Relaxed crystal structures

NdFe12B6 (R-3m), relaxed in r2SCAN:
{"group": "R-3m", "cell": {"a": 9.662, "c": 7.471}, "sites": [["Nd", "3a", 0, 0, 0], ["Fe", "18g", 0.3734, 0, 0.5], ["Fe", "18h", 0.0896, 0.9104, 0.3629], ["B", "18h", 0.153, 0.847, 0.6126]]}
